Relaxed surfaces of Sc5Zr4N10 (P-1)

Miller indices refer to the conventional cell with roughly a = 5.5 Å, b = 5.5 Å, c = 9.0 Å, alpha = 114.1°, beta = 65.9°, gamma = 99.6°. A slab's termination, or an adsorbate's site, needn't be the most stable one. Unless it was free, the lattice is the bulk crystal's, which may come from another functional.

A (2-10) slab (50 N, 25 Sc and 20 Zr atoms), relaxed in r2SCAN:
95
Lattice="9.0698 0 0 2.2946 11.3247 0 0 0 24.3435" pbc="T T F"
N 4.529 9.044 7.411
Sc 4.488 2.341 7.625
N 0.011 0.005 7.717
Sc 6.798 0.036 7.72
N 2.23 2.054 7.724
N 6.841 2.248 7.671
Zr 9.12 2.377 7.725
Sc 6.819 4.53 7.735
N 8.919 4.507 7.749
Sc 9.127 6.717 7.709
Zr 4.528 6.785 7.741
N 6.796 6.831 7.71
Sc 6.826 9.031 7.741
N 9.117 9.071 7.666
N 6.808 11.295 7.721
N 4.704 4.573 7.757
N 2.321 6.977 7.788
Zr 2.286 9.085 7.777
Zr 4.576 11.232 7.8
N 4.515 2.278 9.711
N 9.094 2.301 9.839
N 4.524 6.688 9.841
Zr 4.544 0.006 9.94
N 6.782 0.04 9.887
N 2.286 0.104 9.908
Sc 6.78 2.278 9.937
Zr 2.307 2.352 9.913
Zr 4.533 4.477 9.9
N 6.8 4.518 9.949
Sc 9.101 4.563 9.908
Zr 2.283 6.773 9.913
Sc 6.822 6.833 9.878
N 9.115 6.776 9.871
N 2.178 9.073 9.88
N 6.939 9.087 9.915
Sc 9.086 9.052 9.908
Sc 11.36 11.312 9.938
N 2.312 4.536 10.095
N 6.794 6.816 12.027
N 0.024 -0.001 12.141
Zr 2.275 0.03 12.149
Sc 6.803 0.059 12.117
Zr 6.806 9.009 12.145
Sc 2.316 9.089 12.122
N 6.795 11.19 12.136
N 2.148 2.246 12.167
N 6.935 2.318 12.177
Sc 9.077 2.282 12.172
Sc 2.28 4.505 12.227
Zr 6.809 4.534 12.194
N 9.059 4.565 12.203
N 4.583 4.699 12.207
N 2.299 6.845 12.168
Sc 9.062 6.799 12.221
Zr 4.572 6.88 12.199
N 9.079 9.044 12.176
N 4.584 9.073 12.316
N 6.772 0.028 14.248
N 2.284 0.046 14.395
Sc 9.052 0.001 14.436
Zr 4.551 0.087 14.443
Zr 6.776 2.212 14.431
Sc 2.304 2.286 14.407
N 6.798 4.46 14.436
Zr 4.54 4.558 14.403
Sc 9.088 4.577 14.406
Sc 2.292 6.837 14.436
N 4.439 6.801 14.429
Zr 9.096 9.116 14.431
N 9.059 2.263 14.505
N 2.302 4.524 14.457
N 9.2 6.816 14.463
N 2.263 9.113 14.473
Sc 4.556 9.056 14.466
N 6.854 9.201 14.503
N 4.569 2.286 14.633
Zr 6.802 4.657 16.544
Sc 2.265 0.034 16.608
N 0.164 0.057 16.594
Zr 9.034 2.187 16.619
N 6.853 2.51 16.62
Sc 2.286 4.528 16.624
N 4.57 4.593 16.622
N 9.073 4.559 16.627
Zr 9.092 6.804 16.567
Sc 4.552 6.858 16.603
N 9.058 8.912 16.555
N 4.582 9.058 16.633
Zr 6.851 9.104 16.602
Sc 2.252 9.172 16.634
N 6.675 11.315 16.587
Sc 4.596 2.223 16.719
N 2.243 2.316 16.673
N 2.261 6.817 16.677
N 6.849 6.845 16.933

A (120) slab (50 N, 25 Sc and 20 Zr atoms), relaxed in r2SCAN:
95
Lattice="9.0698 0 0 -2.265 11.2923 0 0 0 24.3384" pbc="T T F"
N 6.769 9.012 7.403
Zr 4.464 4.44 7.629
N 6.796 4.57 7.633
Sc 4.495 0.048 7.688
Zr 0.069 0.107 7.718
N -0.149 2.245 7.711
N 4.7 2.297 7.746
Sc 6.828 2.282 7.72
Sc 0.089 4.454 7.688
N 2.305 4.737 7.736
N -0.022 6.791 7.709
N 4.568 6.812 7.688
Zr 6.845 6.79 7.742
Sc 2.255 6.854 7.718
N 2.322 9.081 7.665
N 4.576 11.281 7.712
Sc -0.043 9.018 7.751
Zr 4.614 9.091 7.757
N -0.041 11.108 7.753
N 4.521 4.518 9.692
N 0.05 0.161 9.827
N 6.799 6.659 9.842
N 4.465 9.04 9.85
Zr 2.262 0.028 9.852
Sc 6.852 0.015 9.928
N 4.533 0.051 9.86
Sc 0.029 2.315 9.883
Zr 4.54 2.276 9.915
N 6.796 2.285 9.929
N 0.053 4.521 9.858
Zr 2.285 4.508 9.911
Sc 6.818 4.484 9.934
Sc 0.015 6.823 9.906
N 2.305 6.789 9.912
Zr 4.558 6.803 9.947
N 0.134 9.052 9.942
Sc 2.284 9.07 9.904
N 2.324 2.303 10.082
N 0.011 6.822 12.143
Zr 6.807 6.784 12.085
N 4.581 6.942 12.132
Zr 0.009 9.075 12.129
Sc 4.571 9.098 12.117
N -0.01 11.282 12.059
Zr 0.036 0.004 12.209
N 6.849 0.013 12.151
N 4.534 2.138 12.206
N 0.035 2.258 12.195
Sc 6.801 2.312 12.17
Sc 0.023 4.54 12.169
N 2.173 4.523 12.175
N 6.942 4.557 12.163
Sc 2.315 6.767 12.169
N 2.267 9.067 12.188
Sc 2.279 11.274 12.221
Zr 2.309 2.296 12.253
N 6.861 9.09 12.279
N 6.791 6.777 14.256
Sc 6.831 0.01 14.434
N 8.981 0.028 14.397
Sc 0.03 2.257 14.433
Zr 4.557 2.277 14.391
N 6.81 2.291 14.426
Sc 2.297 4.596 14.404
Zr 6.83 4.572 14.427
N 2.319 6.795 14.409
Zr 4.576 6.804 14.424
Sc 2.263 9.064 14.41
N 4.65 0.04 14.488
N 2.317 2.421 14.497
N -0.007 4.559 14.48
Sc 0.017 6.765 14.455
N -0.004 8.919 14.511
N 4.582 9.028 14.479
Zr 6.853 9.051 14.486
N 4.594 4.562 14.646
Sc 0.088 0.061 16.588
Sc 6.86 2.226 16.62
N 0.067 2.289 16.629
Zr 2.27 2.29 16.596
N 6.81 4.343 16.602
N 0.195 6.834 16.627
Sc 2.288 6.798 16.618
N 4.416 6.783 16.592
Zr -0.024 8.973 16.621
N 2.274 9.091 16.626
N 6.891 9.264 16.586
Zr 2.237 11.28 16.581
N 4.548 2.267 16.651
N 2.32 4.51 16.705
Sc -0.044 4.626 16.65
Zr 4.651 4.64 16.709
Sc 4.62 9.032 16.651
N 4.528 11.291 16.673
N 2.346 0.068 16.935

A (1-14) slab (50 N, 25 Sc and 20 Zr atoms), relaxed in r2SCAN:
95
Lattice="7.1549 0 0 0.0534 14.2986 0 0 0 24.3179" pbc="T T F"
N 0.029 0.027 7.396
Sc 3.584 10.709 7.646
Zr 2.064 0.704 7.698
N 4.362 1.223 7.75
Zr 6.344 2.163 7.686
N 1.263 2.775 7.728
N 5.931 4.378 7.65
Zr 0.836 5.002 7.693
N 2.845 5.922 7.701
Zr 4.971 6.371 7.688
N 7.165 7.141 7.651
Sc 2.164 7.923 7.711
N 4.334 8.571 7.656
Sc 6.464 9.283 7.705
N 1.442 10.022 7.665
N 5.778 11.434 7.722
Sc 0.727 12.158 7.726
N 2.851 12.879 7.704
Sc 5.134 13.563 7.727
N 3.609 10.735 9.729
N 2.213 0.76 9.809
N 6.368 2.263 9.804
N 0.763 4.994 9.821
N 5.006 6.409 9.797
Zr 4.325 1.451 9.87
Zr 1.455 2.84 9.882
Sc 5.673 4.298 9.877
Sc 2.895 5.687 9.885
Sc 7.173 7.151 9.867
N 2.169 7.881 9.913
Sc 4.283 8.611 9.917
N 6.43 9.29 9.889
Sc 1.497 9.987 9.908
Zr 5.724 11.438 9.922
N 0.779 12.024 9.917
Zr 2.84 12.816 9.916
N 4.933 13.504 9.926
N 3.551 3.538 10.032
N 7.168 7.145 12.014
Sc 6.447 2.105 12.145
N 1.379 2.836 12.145
N 5.861 11.488 12.135
Zr 0.782 12.189 12.145
N 2.837 13.006 12.141
Sc 2.055 0.727 12.154
N 4.297 1.395 12.152
Sc 3.566 3.564 12.159
N 5.752 4.291 12.173
Sc 0.684 5.023 12.173
N 2.834 5.733 12.166
Sc 5.077 6.401 12.164
Zr 2.141 7.851 12.161
N 4.348 8.42 12.177
Zr 6.403 9.237 12.173
N 1.324 9.938 12.183
Zr 5.044 13.575 12.157
N 7.172 14.281 12.304
N 3.58 3.59 14.285
Sc 4.236 1.44 14.433
Sc 1.459 2.829 14.441
Zr 5.677 4.288 14.436
Zr 2.806 5.676 14.448
N 2.252 7.922 14.392
Zr 4.345 8.611 14.401
N 6.406 9.402 14.401
Zr 1.461 9.989 14.396
Sc 5.688 11.439 14.409
N 0.754 12.136 14.429
Sc 2.902 12.815 14.401
N 5.016 13.545 14.404
N 2.126 0.718 14.521
N 6.368 2.133 14.497
N 0.764 4.865 14.514
N 4.919 6.368 14.509
Sc 7.167 14.275 14.451
N 3.576 10.691 14.589
Zr 2.161 0.757 16.63
N 4.286 1.206 16.617
Zr 6.295 2.126 16.625
N 5.868 4.353 16.589
Zr 0.787 4.964 16.632
N 2.769 5.904 16.568
Zr 5.068 6.424 16.62
Sc 2.051 7.864 16.591
N 4.334 8.547 16.614
Sc 6.458 9.269 16.592
N 1.407 9.992 16.596
Sc 0.721 12.143 16.613
Sc 5.021 13.503 16.607
N 1.201 2.749 16.668
Sc 3.601 10.718 16.672
N 5.743 11.404 16.653
N 2.851 12.855 16.662
N 7.175 14.285 16.667
N 7.102 7.1 16.922

A (1-13) slab (40 N, 20 Sc and 16 Zr atoms), relaxed in r2SCAN:
76
Lattice="7.1549 0 0 -3.5424 10.959 0 0 0 26.4367" pbc="T T F"
N 4.806 0.84 7.548
Zr 2.9 0.088 7.673
N 0.009 9.173 7.868
N -2.772 10.488 7.861
Zr 2.249 9.995 7.975
Sc -2.115 8.504 8.35
N 2.842 7.901 8.426
Sc 0.705 7.225 8.633
Sc 3.547 5.797 8.845
N -1.418 6.513 8.753
N 1.402 5.138 8.99
Sc -0.709 4.488 9.188
N 4.279 3.768 9.277
Zr 4.952 1.722 9.436
Sc 2.083 3.168 9.476
N 2.777 1.069 9.598
N -0.024 2.39 9.577
Zr 0.747 0.317 9.892
N 2.293 10.528 9.984
N -2.253 9.018 10.456
Zr 2.817 8.345 10.626
N 0.748 7.573 10.763
N 3.57 6.277 10.877
Zr -1.471 6.991 10.93
Sc 1.469 5.585 11.229
N -0.764 4.898 11.322
Sc 4.25 4.198 11.495
N 2.137 3.493 11.608
Sc -0.061 2.778 11.735
N 4.947 2.071 11.835
Sc 2.874 1.379 12.026
N 0.701 0.697 12.144
Sc 5.622 0.054 12.254
Zr -2.134 9.592 12.591
N -0.019 10.293 12.584
N 2.803 9.018 12.705
Zr 0.741 8.226 12.891
N -1.332 7.531 13.041
N 1.289 6.001 13.395
Zr -0.785 5.307 13.546
N 4.309 4.515 13.732
Zr 2.09 3.941 13.845
N -0.025 3.24 13.853
Sc 5.032 2.52 14.183
N 2.798 1.877 14.292
Sc 0.625 1.195 14.411
N 5.707 0.503 14.602
Sc 0.017 10.755 14.701
N -2.18 10.04 14.829
Sc 2.862 9.335 14.942
N 0.721 8.635 15.115
Sc -1.512 7.948 15.208
Zr 1.427 6.542 15.506
N 3.542 7.256 15.56
N -0.791 5.959 15.674
Zr 4.294 5.188 15.811
N 2.209 4.515 15.981
Zr 2.752 2.257 16.544
N 4.819 3.005 16.453
N 0.722 1.504 16.839
N 3.523 0.184 16.86
Zr 5.702 0.852 17
Sc -2.126 10.365 16.961
Sc 0.665 9.045 17.249
N 2.832 9.765 17.16
N -1.446 8.395 17.446
Sc 3.564 7.736 17.592
N 1.375 7.02 17.683
Sc -0.748 6.308 17.803
N 4.27 5.632 18.011
Sc 2.071 5.029 18.087
Zr 4.863 3.537 18.462
N 2.728 3.045 18.576
N -0.052 4.36 18.569
Zr 0.599 2.485 18.763
N 5.847 1.734 18.889

A (111) slab (40 N, 20 Sc and 16 Zr atoms), relaxed in r2SCAN:
76
Lattice="8.4743 0 0 0.6436 8.4455 0 0 0 27.5891" pbc="T T F"
N 4.255 2.455 7.657
Sc 3.22 4.191 7.824
N 1.966 6.034 7.953
Sc 0.783 7.887 8.102
N 7.406 1.292 8.23
N 4.944 5.234 8.313
Zr 6.097 3.022 8.353
Zr 3.64 6.956 8.797
N 1.797 0.408 8.859
Sc 0.535 2.307 9.063
N 7.78 4.222 9.2
Zr 3.61 1.577 9.396
Zr 6.552 6.021 9.417
N 5.429 7.99 9.535
N 2.294 3.377 9.616
Sc 1.174 5.303 9.812
N 8.453 7.206 9.953
Sc 6.646 0.605 10.172
N 5.537 2.462 10.308
N 3.017 6.566 10.755
Sc 1.85 8.379 11.011
N 8.515 1.794 11.085
Sc 7.257 3.659 11.252
N 6.158 5.654 11.399
N 3.087 1.052 11.58
Zr 4.846 7.541 11.641
Zr 1.865 2.882 11.865
N 0.66 4.767 12.001
Sc 7.905 6.667 12.208
N 6.029 0.148 12.345
Zr 4.827 2.064 12.479
N 3.608 3.89 12.753
Zr 2.466 5.875 12.765
N 1.151 7.678 12.962
Sc 7.898 1.198 13.14
N 6.657 3.118 13.289
Sc 5.487 5.001 13.437
N 4.319 6.809 13.628
N 1.186 2.433 13.961
Sc 8.492 4.241 14.152
N 7.322 6.124 14.3
Sc 6.081 8.044 14.449
N 4.354 1.564 14.627
Zr 3.039 3.367 14.824
N 1.896 5.352 14.836
Zr 0.677 7.178 15.11
N 7.307 0.648 15.244
Sc 6.074 2.575 15.381
N 4.845 4.475 15.588
Zr 3.639 6.36 15.724
Zr 0.658 1.701 15.948
N 2.417 8.19 16.009
N 7.821 3.588 16.19
Sc 6.722 5.583 16.337
N 5.464 7.449 16.504
Sc 3.654 0.863 16.578
N 2.488 2.676 16.834
N 8.442 6.78 17.281
Sc 6.689 0.191 17.417
N 5.525 2.036 17.636
Sc 4.33 3.939 17.777
N 3.21 5.865 17.973
N 8.55 1.252 18.054
Zr 7.427 3.221 18.172
Zr 1.895 7.665 18.193
N 6.198 5.02 18.389
Sc 4.97 6.936 18.526
N 3.064 0.388 18.731
Zr 1.864 2.287 18.792
Zr 7.881 6.22 19.237
N 0.56 4.008 19.276
N 6.573 7.95 19.36
Sc 4.722 1.355 19.487
N 3.539 3.208 19.636
Sc 2.285 5.051 19.765
N 1.249 6.787 19.932

A (12-1) slab (50 N, 25 Sc and 20 Zr atoms), relaxed in r2SCAN:
95
Lattice="8.4626 0 0 3.055 12.0241 0 0 0 26.3502" pbc="T T F"
N 0.236 0.112 7.449
Zr 7.07 1.452 7.724
N 4.525 6.001 7.97
N 5.383 2.701 8.127
Zr 10.699 10.507 8.106
Sc 2.902 7.103 8.309
N 9.06 11.756 8.318
Sc 3.737 4.154 8.418
N 9.75 8.6 8.488
Sc 4.224 1.068 8.759
N 1.784 5.403 8.816
Sc 7.694 9.899 8.971
N 2.402 2.334 9.057
Sc 8.54 6.786 9.188
N 6.173 11.373 9.205
Zr 1.31 0.431 9.296
Zr 9.189 3.686 9.499
N 6.893 8.021 9.488
N 7.804 1.886 9.556
N 7.348 4.975 9.723
Zr 5.486 6.405 9.722
N 2.911 10.809 10.036
Zr 6.091 3.206 10.206
N 3.585 7.484 10.332
N 4.296 4.423 10.51
Sc 6.614 0.051 10.565
Sc 10.334 8.849 10.681
N 4.86 1.334 10.805
Sc 2.487 5.739 10.971
N 8.452 10.187 10.991
Sc 3.014 2.566 11.186
N 9.093 7.07 11.272
N 1.279 4.003 11.432
Sc 6.676 11.478 11.357
Zr 7.255 8.361 11.632
N 1.902 0.671 11.658
Zr 7.843 5.263 11.906
N 6.031 6.566 12.003
N 5.516 9.66 12.081
Zr 3.676 11.036 12.158
N 6.567 3.508 12.369
Zr 4.288 7.862 12.454
N 7.207 0.17 12.616
Sc 4.85 4.773 12.713
N 2.482 9.161 12.776
Sc 5.483 1.603 12.93
N 3.083 6.052 13.061
Sc 9.105 10.469 13.175
N 3.61 2.862 13.289
Sc 9.673 7.311 13.42
Sc 1.843 4.141 13.637
N 7.266 11.776 13.574
N 7.948 8.743 13.734
Zr 2.405 1.052 13.896
N 8.589 5.406 13.982
Zr 6.072 9.901 14.192
N 0.662 2.347 14.347
N 4.232 11.278 14.269
Zr 7.312 3.651 14.444
Zr 7.901 0.552 14.719
N 4.791 8.243 14.692
N 5.414 4.91 14.919
Sc 3.072 9.459 14.994
N 6.063 1.844 15.078
Sc 3.679 6.348 15.164
Sc 4.206 3.174 15.379
N 9.759 10.751 15.359
N 10.296 7.579 15.545
Sc 4.822 0.065 15.669
N 2.397 4.491 15.84
Sc 8.542 8.862 15.786
N 3.108 1.429 16.018
Zr 9.065 5.708 16.144
N 6.837 10.129 16.314
Zr 1.207 2.509 16.628
N 7.808 3.939 16.627
N 7.351 7.027 16.794
N 8.263 0.893 16.862
Zr 5.967 5.228 16.851
Zr 5.383 8.482 17.055
N 3.575 9.564 17.145
Sc 6.616 2.127 17.162
N 4.291 6.579 17.293
Sc 10.516 11.038 17.38
N 4.909 3.51 17.534
Sc 2.469 7.846 17.591
N 5.406 0.314 17.862
Sc 2.956 4.759 17.933
Sc 3.791 1.811 18.041
N 9.151 9.181 18.032
N 9.773 6.213 18.223
Zr 7.512 10.43 18.244
N 2.168 2.913 18.381
Zr 8.086 7.461 18.626
N 6.457 8.801 18.901

A (110) slab (30 N, 15 Sc and 12 Zr atoms), relaxed in r2SCAN:
57
Lattice="8.4626 0 0 -3.6098 7.6623 0 0 0 25.1159" pbc="T T F"
Sc 1.776 1.629 7.618
N 2.913 3.555 7.617
N -3.173 7.28 7.585
Zr 4.029 5.427 7.678
Zr 7.255 0.903 8.325
N 0.175 2.547 8.299
N 2.448 6.489 8.302
Sc 1.106 4.519 8.394
N 5.425 1.705 9.087
N -0.44 5.844 9.065
Sc 0.739 7.57 9.101
Zr -2.239 6.759 9.502
N 2.437 1.095 9.59
Sc 3.744 2.993 9.555
N 4.731 5.059 9.598
N 7.812 0.46 10.247
N 1.783 4.153 10.414
Zr 0.616 2.249 10.505
Sc 3.058 6.142 10.521
Sc 0.053 5.307 11.128
Zr 6.06 1.53 11.164
N 1.279 7.261 11.174
N -1.135 3.347 11.285
Zr 5.474 4.621 11.746
N -1.702 6.388 11.728
Sc 2.994 0.711 11.834
N 4.275 2.666 11.778
N 1.279 1.981 12.562
Sc 2.441 3.803 12.558
N 3.603 5.626 12.553
N 0.606 4.941 13.338
Sc 1.887 6.896 13.282
N 6.584 1.219 13.388
Zr -0.593 2.986 13.369
N 6.016 4.26 13.831
N 3.602 0.346 13.942
Sc 4.828 2.3 13.988
Zr -1.179 6.077 13.952
Sc 1.824 1.465 14.595
Zr 4.265 5.358 14.611
N 3.098 3.454 14.702
N -2.931 7.147 14.869
N 0.15 2.548 15.517
N 2.444 6.512 15.526
Zr 7.12 0.848 15.614
Sc 1.137 4.614 15.561
Sc 4.142 0.037 16.015
N -0.544 5.902 16.029
N 5.321 1.763 16.051
Sc 3.775 3.088 16.721
N 2.433 1.118 16.814
N 4.706 5.06 16.817
Zr -2.373 6.704 16.791
Zr 0.852 2.18 17.438
N 8.054 0.327 17.531
N 1.968 4.052 17.499
Sc 3.105 5.978 17.498

A (1-10) slab (30 N, 15 Sc and 12 Zr atoms), relaxed in r2SCAN:
57
Lattice="7.1549 0 0 -0.0201 9.0698 0 0 0 25.0776" pbc="T T F"
N 4.149 2.23 7.588
Sc 4.045 4.565 7.627
N 4.108 6.817 7.594
Zr 4.192 9.048 7.647
Sc 2.067 2.204 8.293
N 2.152 4.568 8.304
N 2.313 9.043 8.263
Zr 2.058 6.867 8.418
N 0.048 2.447 9.069
Sc 0.12 4.547 9.072
N 0.065 6.621 9.069
Zr 5.143 2.278 9.513
Sc 5.145 6.798 9.537
N 4.914 0.011 9.599
N 4.983 4.514 9.554
N 2.79 2.232 10.25
N 2.792 6.835 10.378
Zr 2.821 0.067 10.506
Sc 2.883 4.479 10.478
Zr 0.763 2.251 11.124
Sc 0.666 6.836 11.142
N 0.746 4.522 11.159
N 0.779 0.038 11.282
N 5.824 2.225 11.708
Zr 5.719 0.015 11.783
Sc 5.66 4.531 11.763
N 5.705 6.833 11.761
Sc 3.549 6.806 12.539
N 3.575 8.957 12.526
N 3.523 4.654 12.552
Sc 1.458 0.01 13.315
Zr 1.399 4.526 13.294
N 1.393 6.778 13.316
N 1.294 2.317 13.369
N 6.339 4.504 13.795
N 6.372 0.019 13.919
Sc 6.432 6.776 13.935
Zr 6.356 2.29 13.954
Sc 4.235 0.063 14.6
Zr 4.297 4.475 14.572
N 4.306 6.776 14.699
N 4.328 2.309 14.828
N 2.135 0.028 15.524
N 2.204 4.531 15.478
Sc 1.953 6.813 15.541
Zr 1.976 2.264 15.565
N 7.07 2.095 16.009
N 7.033 6.99 16.009
Sc 6.978 9.065 16.006
Zr 5.04 6.745 16.659
Sc 5.051 2.338 16.785
N 4.785 4.569 16.814
N 4.946 9.044 16.774
Zr 2.906 4.563 17.431
N 2.969 2.312 17.49
N 2.99 6.795 17.484
Sc 3.053 9.046 17.451
